Relaxed surfaces of Mo2IrB2 (Pnnm)

Miller indices refer to the conventional cell with roughly a = 7.3 Å, b = 9.4 Å, c = 3.2 Å. A slab's termination, or an adsorbate's site, needn't be the most stable one. Unless it was free, the lattice is the bulk crystal's, which may come from another functional.

A (221) slab (40 B, 20 Ir and 40 Mo atoms), relaxed in r2SCAN:
100
Lattice="9.7993 0 0 4.2821 10.5804 0 0 0 24.1987" pbc="T T F"
B 9.608 0.095 7.394
B 3.268 3.004 7.387
B 9.288 5.4 7.356
B 9.469 1.815 7.546
B 9.108 7.103 7.453
B 7.905 8.309 7.45
B 3.131 4.712 7.65
Mo 11.252 6.518 7.645
Mo 1.822 1.167 7.661
B 7.778 9.985 7.706
Mo 5.286 3.927 7.753
Mo 9.946 9.218 7.786
Ir 8.189 3.619 7.881
Ir 12.764 8.902 7.881
Ir 4.589 1.222 7.994
Mo 7.086 6.21 8.028
Ir 4.275 6.473 8.006
Mo 7.469 0.939 8.062
Mo 10.924 3.716 8.074
Mo 5.782 8.903 8.124
B 11.884 9.784 9.504
B 1.261 2.033 9.628
B 7.302 4.485 9.57
Mo 9.755 0.144 9.703
Mo 3.41 2.924 9.715
Mo 9.402 5.548 9.665
B 5.964 7.28 9.671
Ir 6.259 2.597 9.789
Ir 10.88 7.9 9.838
Mo 8.093 8.235 9.774
Ir 2.786 0.231 9.908
Ir 2.431 5.517 9.863
Mo 5.096 5.09 10.114
Mo 9.751 10.421 10.146
B 7.633 0.789 10.339
Mo 8.936 2.741 10.296
B 7.227 6.11 10.294
Mo 3.835 7.899 10.28
B 11.087 3.706 10.375
B 5.941 8.986 10.43
B 5.145 3.271 11.586
B 9.747 8.571 11.585
B 8.913 0.916 11.716
B 3.802 6.156 11.763
Mo 11.897 9.538 11.806
Mo 1.285 1.776 11.862
Mo 7.209 4.35 11.858
Ir 4.039 1.463 11.995
Ir 8.663 6.762 12.033
Mo 5.91 7.098 11.96
Mo 2.983 4.014 12.239
Ir 10.03 4.35 12.165
Ir 4.854 9.65 12.204
Mo 11.484 6.763 12.341
Mo 7.608 9.337 12.336
Mo 6.796 1.575 12.393
B 5.091 4.957 12.436
B 9.779 10.197 12.483
B 8.946 2.541 12.614
B 3.749 7.842 12.612
B 2.952 2.127 13.769
B 7.606 7.406 13.823
Mo 5.058 3.214 13.919
B 11.465 5.003 13.905
Mo 9.757 8.372 13.903
B 11.06 10.323 13.86
Mo 8.942 0.692 14.053
Mo 3.798 6.023 14.084
Ir 1.825 0.301 14.291
Ir 6.463 5.596 14.336
Mo 10.6 2.878 14.425
Ir 7.813 3.213 14.361
Ir 12.434 8.516 14.41
Mo 4.655 0.388 14.496
B 2.929 3.832 14.528
Mo 9.291 5.565 14.534
Mo 5.484 8.188 14.484
B 11.39 6.627 14.629
B 7.633 9.079 14.571
B 6.808 1.329 14.695
Mo 3.112 2.21 16.075
Mo 7.768 7.397 16.125
Mo 11.224 10.173 16.137
Ir 4.618 4.64 16.193
Mo 11.606 4.902 16.171
Ir 4.304 9.89 16.205
Ir 5.928 2.21 16.317
Ir 10.504 7.494 16.318
Mo 8.747 1.894 16.412
Mo 3.607 7.186 16.446
B 1.116 1.127 16.493
B 5.762 6.401 16.549
Mo 7.071 9.945 16.538
Mo 7.44 4.595 16.553
B 10.788 2.804 16.749
B 9.585 4.009 16.746
B 9.223 9.298 16.652
B 4.802 0.437 16.805
B 9.404 5.713 16.843
B 5.626 8.109 16.812

A (010) slab (16 B, 8 Ir and 16 Mo atoms), relaxed in r2SCAN:
40
Lattice="3.2389 0 0 0 7.3529 0 0 0 32.6204" pbc="T T F"
B 1.619 6.462 7.501
Ir 1.619 2.764 8.016
Mo 0 5.077 8.144
Mo 0 0.488 8.186
B 1.619 6.457 9.248
B 0 2.757 9.339
Mo 1.619 4.196 10.308
Mo 1.619 1.364 10.357
Ir 0 6.444 10.596
B 0 2.807 11.221
B 0 4.527 11.979
Ir 0 0.891 12.636
Mo 1.619 3.14 12.909
Mo 1.619 5.957 12.865
B 0 4.578 13.851
B 1.619 0.911 14.065
Mo 0 6.827 15.009
Mo 0 2.279 15.07
Ir 1.619 4.569 15.265
B 1.619 0.86 15.929
B 1.619 6.493 16.692
Ir 1.619 2.784 17.355
Mo 0 0.526 17.611
Mo 0 5.074 17.55
B 1.619 6.442 18.556
B 0 2.775 18.77
Mo 1.619 4.213 19.712
Mo 1.619 1.396 19.756
Ir 0 6.462 19.984
B 0 2.826 20.641
B 0 4.546 21.399
Ir 0 0.909 22.024
Mo 1.619 3.157 22.312
Mo 1.619 5.989 22.263
B 0 4.596 23.282
B 1.619 0.896 23.372
Mo 0 6.865 24.434
Mo 0 2.276 24.477
Ir 1.619 4.589 24.605
B 1.619 0.891 25.12

A (110) slab (16 B, 8 Ir and 16 Mo atoms), relaxed in r2SCAN:
40
Lattice="3.2389 0 0 0 11.9325 0 0 0 26.2856" pbc="T T F"
Ir 1.619 0.891 7.402
Mo 1.619 10.062 7.88
B 0 11.674 8.025
Ir 0 7.979 8.765
Mo 0 5.205 9.141
Mo 0 2.146 9.183
B 0 10.339 9.352
B 1.619 6.782 9.497
B 1.619 3.676 9.778
Mo 1.619 11.897 9.905
Mo 1.619 9.119 10.577
B 1.619 5.345 10.68
B 1.619 2.218 10.904
B 0 10.742 11.145
Mo 0 6.924 11.316
Mo 0 3.825 11.48
Ir 0 1.097 11.815
B 0 9.296 12.33
Mo 1.619 10.919 12.79
Ir 1.619 5.43 13.074
Ir 1.619 8.163 13.212
Mo 1.619 2.674 13.496
B 0 4.297 13.956
Ir 0 0.564 14.471
Mo 0 9.768 14.805
Mo 0 6.668 14.97
B 0 2.851 15.141
B 1.619 11.374 15.382
B 1.619 8.247 15.606
Mo 1.619 4.474 15.708
Mo 1.619 1.696 16.38
B 1.619 9.917 16.507
B 1.619 6.811 16.789
B 0 3.254 16.934
Mo 0 8.388 17.145
Mo 0 11.446 17.103
Ir 0 5.613 17.521
B 0 1.919 18.261
Mo 1.619 3.531 18.405
Ir 1.619 0.77 18.884

A (210) slab (24 B, 12 Ir and 24 Mo atoms), relaxed in r2SCAN:
60
Lattice="3.2389 0 0 0 20.1827 0 0 0 24.8159" pbc="T T F"
Mo 0 0.626 7.467
Mo 1.619 18.569 7.469
Mo 0 3.662 8.11
B 1.619 2.023 8.229
Mo 1.619 8.684 8.282
B 0 17.23 8.253
Ir 0 6.419 8.537
Ir 1.619 11.528 8.635
B 0 10.231 8.798
B 1.619 5.06 8.924
B 1.619 0.266 9.008
B 0 15.436 8.999
Ir 1.619 14.125 9.385
Ir 0 19.059 9.547
B 1.619 3.332 9.61
B 0 8.521 9.756
Mo 1.619 16.841 9.766
Mo 0 1.647 9.991
Mo 1.619 6.976 10.599
Mo 0 4.654 10.683
Mo 1.619 9.851 10.735
Mo 0 12.141 10.743
Mo 0 15.092 11.374
B 0 8.389 11.593
Mo 1.619 20.158 11.589
B 1.619 13.454 11.757
Ir 0 17.841 11.937
Ir 1.619 2.73 11.953
B 0 6.648 12.324
B 1.619 11.72 12.432
B 1.619 16.499 12.384
B 0 1.388 12.492
Ir 1.619 5.307 12.862
Ir 0 10.378 12.879
B 1.619 14.765 13.058
Mo 1.619 8.061 13.227
B 0 19.83 13.222
Mo 0 13.128 13.442
Mo 0 3.382 14.133
Mo 0 16.078 14.073
Mo 1.619 18.368 14.081
Mo 1.619 1.06 14.217
Mo 0 6.389 14.825
Mo 1.619 11.378 15.05
B 0 19.698 15.06
B 1.619 4.705 15.206
Ir 0 9.16 15.269
Ir 1.619 14.094 15.431
B 1.619 7.77 15.808
B 0 12.783 15.817
B 1.619 2.976 15.892
B 0 17.988 16.017
Ir 1.619 16.691 16.181
Ir 0 1.617 16.278
Mo 1.619 19.535 16.534
B 1.619 6.013 16.587
B 0 10.989 16.563
Mo 0 4.375 16.706
Mo 0 7.411 17.348
Mo 1.619 9.65 17.347
